Relaxed structures from a DFT study of GaMe3 adsorbed on bare Ta(110)

They can include metastable forms and reference structures, such as a clean host or a free molecule. Learned potentials proposed many of the starting structures, and made any amorphous part.

A slab (C3GaH9Ta64), relaxed in r2SCAN+rVV10 with the first 32 atoms held:
77
Lattice="11.4097 0 0 -3.8032 10.7572 0 0 0 28" pbc="T T F"
Ta 0.951 1.345 5
Ta 3.803 1.345 5
Ta 6.656 1.345 5
Ta 9.508 1.345 5
Ta 0 4.034 5
Ta 2.852 4.034 5
Ta 5.705 4.034 5
Ta 8.557 4.034 5
Ta -0.951 6.723 5
Ta 1.902 6.723 5
Ta 4.754 6.723 5
Ta 7.606 6.723 5
Ta -1.902 9.412 5
Ta 0.951 9.412 5
Ta 3.803 9.412 5
Ta 6.656 9.412 5
Ta 0 0 7.329
Ta 2.852 0 7.329
Ta 5.705 0 7.329
Ta 8.557 0 7.329
Ta -0.951 2.689 7.329
Ta 1.902 2.689 7.329
Ta 4.754 2.689 7.329
Ta 7.606 2.689 7.329
Ta -1.902 5.379 7.329
Ta 0.951 5.379 7.329
Ta 3.803 5.379 7.329
Ta 6.656 5.379 7.329
Ta -2.852 8.068 7.329
Ta 0 8.068 7.329
Ta 2.852 8.068 7.329
Ta 5.705 8.068 7.329
Ta 0.961 1.335 9.647
Ta 3.814 1.347 9.61
Ta 6.654 1.339 9.636
Ta 9.514 1.345 9.649
Ta 2.85 4.038 9.644
Ta 5.705 4.028 9.631
Ta 8.551 4.034 9.631
Ta 4.746 6.724 9.64
Ta 3.814 9.416 9.649
Ta -0.006 4.043 9.651
Ta -0.947 6.744 9.676
Ta 1.901 6.726 9.662
Ta 7.615 6.727 9.675
Ta -1.892 9.401 9.675
Ta 0.95 9.415 9.658
Ta 6.664 9.414 9.656
Ta 6.652 5.362 11.85
Ta 9.493 5.417 11.826
Ta -0.002 0.021 11.887
Ta 2.87 0.025 11.858
Ta 8.542 0.035 11.897
Ta -0.951 2.703 11.89
Ta 1.905 2.697 11.889
Ta 4.757 2.671 11.874
Ta 7.606 2.691 11.876
Ta 1.004 5.333 11.875
Ta 3.839 5.348 11.896
Ta 2.896 8.059 11.874
Ta 5.685 8.083 11.855
Ta 1.903 10.753 11.878
Ta 0.03 8.104 12.156
Ta 8.535 8.085 12.207
H 0.878 7.242 13.883
H 7.399 7.642 13.945
Ga -1.426 9.322 14.189
C 0.156 7.879 14.497
C 8.282 8.039 14.538
H -0.354 7.143 15.123
H 8.638 7.166 15.09
H 0.818 8.488 15.115
H 7.807 8.731 15.236
H 3.37 0.246 15.824
C -1.337 10.395 15.831
H 1.602 0.301 15.889
H -1.325 9.744 16.707

A slab (C3GaH9Ta64), relaxed in r2SCAN+rVV10 with the first 32 atoms held:
77
Lattice="11.4097 0 0 -3.8032 10.7572 0 0 0 28" pbc="T T F"
Ta 0.951 1.345 5
Ta 3.803 1.345 5
Ta 6.656 1.345 5
Ta 9.508 1.345 5
Ta 0 4.034 5
Ta 2.852 4.034 5
Ta 5.705 4.034 5
Ta 8.557 4.034 5
Ta -0.951 6.723 5
Ta 1.902 6.723 5
Ta 4.754 6.723 5
Ta 7.606 6.723 5
Ta -1.902 9.412 5
Ta 0.951 9.412 5
Ta 3.803 9.412 5
Ta 6.656 9.412 5
Ta 0 0 7.329
Ta 2.852 0 7.329
Ta 5.705 0 7.329
Ta 8.557 0 7.329
Ta -0.951 2.689 7.329
Ta 1.902 2.689 7.329
Ta 4.754 2.689 7.329
Ta 7.606 2.689 7.329
Ta -1.902 5.379 7.329
Ta 0.951 5.379 7.329
Ta 3.803 5.379 7.329
Ta 6.656 5.379 7.329
Ta -2.852 8.068 7.329
Ta 0 8.068 7.329
Ta 2.852 8.068 7.329
Ta 5.705 8.068 7.329
Ta 0.951 1.339 9.631
Ta 3.797 1.344 9.631
Ta 9.505 1.349 9.644
Ta -0.008 4.034 9.64
Ta -0.94 6.727 9.649
Ta -1.904 9.407 9.636
Ta 0.957 9.414 9.649
Ta 3.813 9.403 9.647
Ta 6.666 9.415 9.61
Ta 6.65 1.354 9.652
Ta 2.861 4.037 9.675
Ta 8.556 4.037 9.662
Ta 5.709 4.055 9.676
Ta 1.91 6.725 9.655
Ta 4.763 6.712 9.674
Ta 7.605 6.726 9.657
Ta 1.898 2.672 11.85
Ta 4.738 2.727 11.825
Ta 2.852 0.002 11.876
Ta 5.704 0.014 11.89
Ta 8.56 0.009 11.889
Ta 7.661 2.644 11.875
Ta -0.916 2.66 11.896
Ta -1.857 5.37 11.874
Ta 0.931 5.394 11.854
Ta -0.016 8.103 11.896
Ta 2.849 8.09 11.887
Ta 5.722 8.093 11.857
Ta 8.557 8.064 11.879
Ta 7.61 10.739 11.874
Ta 3.782 5.397 12.205
Ta 6.686 5.416 12.154
H 7.534 4.548 13.879
H 2.642 4.955 13.941
Ga 5.23 6.632 14.188
C 6.81 5.182 14.495
C 3.526 5.349 14.536
H 6.298 4.445 15.116
H 3.879 4.475 15.088
H 7.472 5.788 15.117
H 3.052 6.043 15.233
C 5.314 7.709 15.828
H 6.211 8.327 15.819
H 4.443 8.361 15.887
H 5.335 7.059 16.706

A slab (C3GaH9Ta64), relaxed in r2SCAN+rVV10 with the first 32 atoms held:
77
Lattice="11.4097 0 0 -3.8032 10.7572 0 0 0 28" pbc="T T F"
Ta 0.951 1.345 5
Ta 3.803 1.345 5
Ta 6.656 1.345 5
Ta 9.508 1.345 5
Ta 0 4.034 5
Ta 2.852 4.034 5
Ta 5.705 4.034 5
Ta 8.557 4.034 5
Ta -0.951 6.723 5
Ta 1.902 6.723 5
Ta 4.754 6.723 5
Ta 7.606 6.723 5
Ta -1.902 9.412 5
Ta 0.951 9.412 5
Ta 3.803 9.412 5
Ta 6.656 9.412 5
Ta 0 0 7.329
Ta 2.852 0 7.329
Ta 5.705 0 7.329
Ta 8.557 0 7.329
Ta -0.951 2.689 7.329
Ta 1.902 2.689 7.329
Ta 4.754 2.689 7.329
Ta 7.606 2.689 7.329
Ta -1.902 5.379 7.329
Ta 0.951 5.379 7.329
Ta 3.803 5.379 7.329
Ta 6.656 5.379 7.329
Ta -2.852 8.068 7.329
Ta 0 8.068 7.329
Ta 2.852 8.068 7.329
Ta 5.705 8.068 7.329
Ta 0.958 1.343 9.648
Ta 9.51 1.336 9.639
Ta -0.946 6.726 9.641
Ta 1.899 6.73 9.636
Ta 4.746 6.72 9.636
Ta 7.611 6.735 9.626
Ta -1.912 9.405 9.617
Ta 0.948 9.414 9.646
Ta 6.654 9.416 9.622
Ta 3.807 1.345 9.675
Ta 6.667 1.341 9.658
Ta 0.001 4.033 9.68
Ta 2.846 4.031 9.651
Ta 5.707 4.033 9.655
Ta 8.568 4.021 9.658
Ta 3.809 9.405 9.662
Ta 8.599 -0.001 11.898
Ta -0.936 2.692 11.933
Ta 7.594 2.691 11.915
Ta 3.839 5.342 11.895
Ta 0.928 5.387 11.935
Ta 6.694 5.407 11.873
Ta 9.462 5.429 11.871
Ta 2.829 8.034 11.9
Ta -2.856 8.095 11.887
Ta 0.003 8.07 11.884
Ta 5.703 8.067 11.884
Ta -0.988 10.732 11.917
Ta 1.988 10.692 11.865
Ta 7.599 10.749 11.863
Ta 1.925 2.659 11.991
Ta 4.738 2.678 11.998
C 3.34 1.534 13.649
C 0.447 3.715 13.631
H 3.364 0.443 13.944
H 4.403 1.827 13.933
Ga 5.439 4.434 14.021
H 0.474 4.765 14.027
H -0.496 3.338 14.091
H 1.237 3.209 14.213
H 2.765 1.971 14.471
C 5.441 4.31 15.973
H 5.601 3.278 16.289
H 4.49 4.663 16.373
H 6.242 4.928 16.379

A slab (C3GaH9Ta64), relaxed in rev-vdW-DF2 with the first 32 atoms held:
77
Lattice="11.4314 0 0 -3.8105 10.7776 0 0 0 28.0532" pbc="T T F"
Ta 0.953 1.348 5.01
Ta 3.81 1.348 5.01
Ta 6.669 1.348 5.01
Ta 9.526 1.348 5.01
Ta 0 4.042 5.01
Ta 2.857 4.042 5.01
Ta 5.716 4.042 5.01
Ta 8.573 4.042 5.01
Ta -0.953 6.736 5.01
Ta 1.906 6.736 5.01
Ta 4.763 6.736 5.01
Ta 7.621 6.736 5.01
Ta -1.906 9.43 5.01
Ta 0.953 9.43 5.01
Ta 3.81 9.43 5.01
Ta 6.669 9.43 5.01
Ta 0 0 7.343
Ta 2.857 0 7.343
Ta 5.716 0 7.343
Ta 8.573 0 7.343
Ta -0.953 2.694 7.343
Ta 1.906 2.694 7.343
Ta 4.763 2.694 7.343
Ta 7.621 2.694 7.343
Ta -1.906 5.389 7.343
Ta 0.953 5.389 7.343
Ta 3.81 5.389 7.343
Ta 6.669 5.389 7.343
Ta -2.857 8.083 7.343
Ta 0 8.083 7.343
Ta 2.857 8.083 7.343
Ta 5.716 8.083 7.343
Ta 3.821 1.351 9.629
Ta 8.57 4.044 9.65
Ta 0.962 1.335 9.667
Ta 6.667 1.343 9.654
Ta 9.533 1.346 9.669
Ta 2.853 4.046 9.663
Ta 5.716 4.038 9.65
Ta -0.006 4.051 9.669
Ta 1.9 6.741 9.683
Ta 4.754 6.738 9.657
Ta 7.63 6.743 9.69
Ta -0.952 6.76 9.697
Ta -1.895 9.414 9.695
Ta 0.948 9.43 9.678
Ta 3.821 9.432 9.668
Ta 6.681 9.429 9.678
Ta -0.001 0.02 11.912
Ta 2.872 0.021 11.877
Ta 8.561 0.028 11.914
Ta -0.953 2.704 11.906
Ta 1.909 2.701 11.903
Ta 4.765 2.678 11.891
Ta 7.62 2.695 11.892
Ta 0.999 5.344 11.894
Ta -1.917 5.423 11.853
Ta 3.84 5.364 11.912
Ta 6.67 5.377 11.868
Ta 2.894 8.079 11.891
Ta 5.697 8.091 11.87
Ta 1.903 10.775 11.894
Ta 0.02 8.115 12.17
Ta 8.555 8.094 12.217
H 0.892 7.256 13.914
H 7.413 7.629 13.979
Ga -1.439 9.345 14.219
C 0.165 7.892 14.532
C 8.289 8.045 14.579
H 8.664 7.177 15.144
H -0.357 7.152 15.157
H 0.824 8.509 15.159
H 7.798 8.744 15.272
H 3.365 0.286 15.846
H 1.582 0.314 15.924
C -1.348 10.439 15.868
H -1.318 9.789 16.754

A slab (C3GaH9Ta64), relaxed in vdW-DF2 with the first 32 atoms held:
77
Lattice="11.7143 0 0 -3.9048 11.0444 0 0 0 28.7476" pbc="T T F"
Ta 0.976 1.381 5.134
Ta 3.905 1.381 5.134
Ta 6.834 1.381 5.134
Ta 9.762 1.381 5.134
Ta 0 4.142 5.134
Ta 2.928 4.142 5.134
Ta 5.857 4.142 5.134
Ta 8.786 4.142 5.134
Ta -0.976 6.902 5.134
Ta 1.953 6.902 5.134
Ta 4.881 6.902 5.134
Ta 7.809 6.902 5.134
Ta -1.953 9.663 5.134
Ta 0.976 9.663 5.134
Ta 3.905 9.663 5.134
Ta 6.834 9.663 5.134
Ta 0 0 7.525
Ta 2.928 0 7.525
Ta 5.857 0 7.525
Ta 8.786 0 7.525
Ta -0.976 2.761 7.525
Ta 1.953 2.761 7.525
Ta 4.881 2.761 7.525
Ta 7.809 2.761 7.525
Ta -1.953 5.523 7.525
Ta 0.976 5.523 7.525
Ta 3.905 5.523 7.525
Ta 6.834 5.523 7.525
Ta -2.928 8.283 7.525
Ta 0 8.283 7.525
Ta 2.928 8.283 7.525
Ta 5.857 8.283 7.525
Ta 0.965 1.382 9.898
Ta 3.897 1.378 9.894
Ta 6.824 1.384 9.904
Ta 9.759 1.383 9.904
Ta 0.001 4.14 9.9
Ta 2.929 4.141 9.907
Ta 5.857 4.144 9.893
Ta 8.786 4.146 9.901
Ta -0.971 6.896 9.895
Ta 1.963 6.899 9.906
Ta 4.889 6.903 9.896
Ta 7.821 6.901 9.902
Ta -1.943 9.658 9.923
Ta 0.978 9.666 9.919
Ta 3.908 9.656 9.911
Ta 6.836 9.664 9.945
Ta 8.71 0.042 12.164
Ta 11.657 0.028 12.236
Ta 1.915 2.745 12.176
Ta 4.878 2.753 12.174
Ta 7.787 2.788 12.194
Ta 10.727 2.761 12.192
Ta -1.928 5.533 12.192
Ta 1.016 5.489 12.185
Ta 3.929 5.539 12.186
Ta 6.86 5.517 12.175
Ta -2.888 8.267 12.246
Ta 0.013 8.262 12.22
Ta 2.982 8.262 12.194
Ta 5.871 8.295 12.246
Ta -0.947 11.016 12.222
Ta 1.917 11.041 12.231
C 7.449 9.241 14.057
H 6.514 8.857 14.509
H 7.522 10.271 14.466
H 8.252 8.683 14.573
Ga -0.34 9.669 14.656
H 2.399 0.984 15.293
H 0.71 7.298 15.386
C 2.83 0.141 15.831
C 0.329 8.18 15.896
H 3.661 0.5 16.444
H -0.504 7.891 16.541
H 1.123 8.611 16.512
H -1.834 10.747 16.485

A slab (C3GaH9Ta64), relaxed in rev-vdW-DF2 with the first 32 atoms held:
77
Lattice="11.4314 0 0 -3.8105 10.7776 0 0 0 28.0532" pbc="T T F"
Ta 0.953 1.348 5.01
Ta 3.81 1.348 5.01
Ta 6.669 1.348 5.01
Ta 9.526 1.348 5.01
Ta 0 4.042 5.01
Ta 2.857 4.042 5.01
Ta 5.716 4.042 5.01
Ta 8.573 4.042 5.01
Ta -0.953 6.736 5.01
Ta 1.906 6.736 5.01
Ta 4.763 6.736 5.01
Ta 7.621 6.736 5.01
Ta -1.906 9.43 5.01
Ta 0.953 9.43 5.01
Ta 3.81 9.43 5.01
Ta 6.669 9.43 5.01
Ta 0 0 7.343
Ta 2.857 0 7.343
Ta 5.716 0 7.343
Ta 8.573 0 7.343
Ta -0.953 2.694 7.343
Ta 1.906 2.694 7.343
Ta 4.763 2.694 7.343
Ta 7.621 2.694 7.343
Ta -1.906 5.389 7.343
Ta 0.953 5.389 7.343
Ta 3.81 5.389 7.343
Ta 6.669 5.389 7.343
Ta -2.857 8.083 7.343
Ta 0 8.083 7.343
Ta 2.857 8.083 7.343
Ta 5.716 8.083 7.343
Ta 7.624 6.747 9.643
Ta -1.914 9.423 9.636
Ta 6.667 9.437 9.641
Ta 0.959 1.347 9.668
Ta 3.814 1.348 9.692
Ta 6.676 1.349 9.678
Ta 9.526 1.341 9.655
Ta 0 4.04 9.701
Ta 2.851 4.04 9.674
Ta 5.716 4.041 9.676
Ta 8.582 4.028 9.677
Ta -0.946 6.737 9.661
Ta 1.905 6.74 9.653
Ta 4.752 6.731 9.655
Ta 0.947 9.43 9.665
Ta 3.815 9.425 9.681
Ta 8.618 0.009 11.915
Ta 7.604 2.705 11.937
Ta 3.84 5.348 11.925
Ta 6.7 5.421 11.894
Ta 9.475 5.442 11.885
Ta 2.836 8.038 11.916
Ta -2.864 8.114 11.904
Ta -0.001 8.085 11.902
Ta 5.712 8.087 11.895
Ta 1.991 10.711 11.875
Ta -0.974 10.757 11.936
Ta 7.618 10.776 11.884
Ta -0.946 2.7 11.954
Ta 1.915 2.67 12.005
Ta 4.741 2.666 12.019
Ta 0.931 5.395 11.956
C 3.319 1.549 13.686
C 0.447 3.723 13.668
H 3.327 0.457 14.002
H 4.374 1.854 13.998
H -0.521 3.351 14.104
Ga 5.485 4.401 14.056
H 0.467 4.784 14.057
H 1.219 3.216 14.283
H 2.702 2.012 14.476
C 5.489 4.304 16.03
H 5.445 3.257 16.36
H 4.625 4.849 16.433
H 6.41 4.761 16.416

A slab (C3GaH9Ta64), relaxed in vdW-DF2 with the first 32 atoms held:
77
Lattice="11.7143 0 0 -3.9048 11.0444 0 0 0 28.7476" pbc="T T F"
Ta 0.976 1.381 5.134
Ta 3.905 1.381 5.134
Ta 6.834 1.381 5.134
Ta 9.762 1.381 5.134
Ta 0 4.142 5.134
Ta 2.928 4.142 5.134
Ta 5.857 4.142 5.134
Ta 8.786 4.142 5.134
Ta -0.976 6.902 5.134
Ta 1.953 6.902 5.134
Ta 4.881 6.902 5.134
Ta 7.809 6.902 5.134
Ta -1.953 9.663 5.134
Ta 0.976 9.663 5.134
Ta 3.905 9.663 5.134
Ta 6.834 9.663 5.134
Ta 0 0 7.525
Ta 2.928 0 7.525
Ta 5.857 0 7.525
Ta 8.786 0 7.525
Ta -0.976 2.761 7.525
Ta 1.953 2.761 7.525
Ta 4.881 2.761 7.525
Ta 7.809 2.761 7.525
Ta -1.953 5.523 7.525
Ta 0.976 5.523 7.525
Ta 3.905 5.523 7.525
Ta 6.834 5.523 7.525
Ta -2.928 8.283 7.525
Ta 0 8.283 7.525
Ta 2.928 8.283 7.525
Ta 5.857 8.283 7.525
Ta 0.987 1.384 9.905
Ta 3.911 1.383 9.938
Ta 6.843 1.384 9.911
Ta 9.768 1.375 9.893
Ta 0.003 4.14 9.944
Ta 2.918 4.137 9.906
Ta 5.855 4.136 9.92
Ta 8.792 4.128 9.913
Ta -0.972 6.906 9.897
Ta 1.951 6.906 9.892
Ta 4.871 6.901 9.891
Ta 7.811 6.91 9.888
Ta -1.959 9.66 9.881
Ta 0.968 9.663 9.901
Ta 3.909 9.659 9.919
Ta 6.833 9.668 9.878
Ta 2.043 10.981 12.146
Ta 8.838 0.011 12.199
Ta -0.96 2.757 12.246
Ta 7.807 2.76 12.21
Ta 0.969 5.531 12.248
Ta 3.924 5.494 12.203
Ta 6.858 5.532 12.201
Ta 9.7 5.581 12.158
Ta 2.9 8.233 12.204
Ta -2.933 8.317 12.189
Ta -0.008 8.284 12.185
Ta 5.852 8.287 12.184
Ta -0.987 11.038 12.232
Ta 7.807 11.04 12.168
Ta 1.958 2.748 12.287
Ta 4.864 2.732 12.314
C 3.368 1.585 14.106
C 0.473 3.811 14.081
H 3.325 0.519 14.427
H 4.384 1.888 14.442
Ga 5.431 4.698 14.433
H 0.481 4.871 14.422
H -0.506 3.449 14.462
H 1.209 3.324 14.728
H 2.694 2.091 14.801
C 5.472 4.513 16.447
H 5.021 3.564 16.742
H 6.505 4.544 16.793
H 4.914 5.334 16.899
